Relaxed crystal structures

Hf2Fe3P (P63/mmc), relaxed in r2SCAN:
{"group": "P6_3/mmc", "cell": {"a": 4.905, "c": 7.957}, "sites": [["Hf", "4f", "1/3", "2/3", 0.0653], ["P", "2a", 0, 0, 0], ["Fe", "6h", 0.8304, 0.6608, 0.25]]}

HfBe2 (P63/mmc), relaxed in r2SCAN:
{"group": "P6_3/mmc", "cell": {"a": 4.793, "c": 7.668}, "sites": [["Hf", "4f", "1/3", "2/3", 0.065], ["Be", "2a", 0, 0, 0], ["Be", "6h", 0.8286, 0.6572, 0.25]]}

HfBe2 (P63/mmc), no spin, relaxed in r2SCAN:
{"group": "P6_3/mmc", "cell": {"a": 4.796, "c": 7.646}, "sites": [["Hf", "4f", "1/3", "2/3", 0.0652], ["Be", "2a", 0, 0, 0], ["Be", "6h", 0.8284, 0.6568, 0.25]]}

Hf2FeBe3 (P63/mmc), relaxed in r2SCAN:
{"group": "P6_3/mmc", "cell": {"a": 4.811, "c": 7.844}, "sites": [["Hf", "4f", "1/3", "2/3", 0.0557], ["Fe", "2a", 0, 0, 0], ["Be", "6h", 0.8386, 0.6772, 0.25]]}

Hf2Ni3Be (P63/mmc), relaxed in r2SCAN:
{"group": "P6_3/mmc", "cell": {"a": 4.881, "c": 7.641}, "sites": [["Hf", "4f", "1/3", "2/3", 0.0582], ["Be", "2a", 0, 0, 0], ["Ni", "6h", 0.8343, 0.6686, 0.25]]}

HfCr2 (P63/mmc), relaxed in r2SCAN:
{"group": "P6_3/mmc", "cell": {"a": 5.085, "c": 8.372}, "sites": [["Hf", "4f", "1/3", "2/3", 0.0621], ["Cr", "2a", 0, 0, 0], ["Cr", "6h", 0.83, 0.66, 0.25]]}

Hf2MoBe3 (P63/mmc), relaxed in r2SCAN:
{"group": "P6_3/mmc", "cell": {"a": 5.003, "c": 7.78}, "sites": [["Hf", "4f", "1/3", "2/3", 0.0574], ["Mo", "2a", 0, 0, 0], ["Be", "6h", 0.8205, 0.641, 0.25]]}
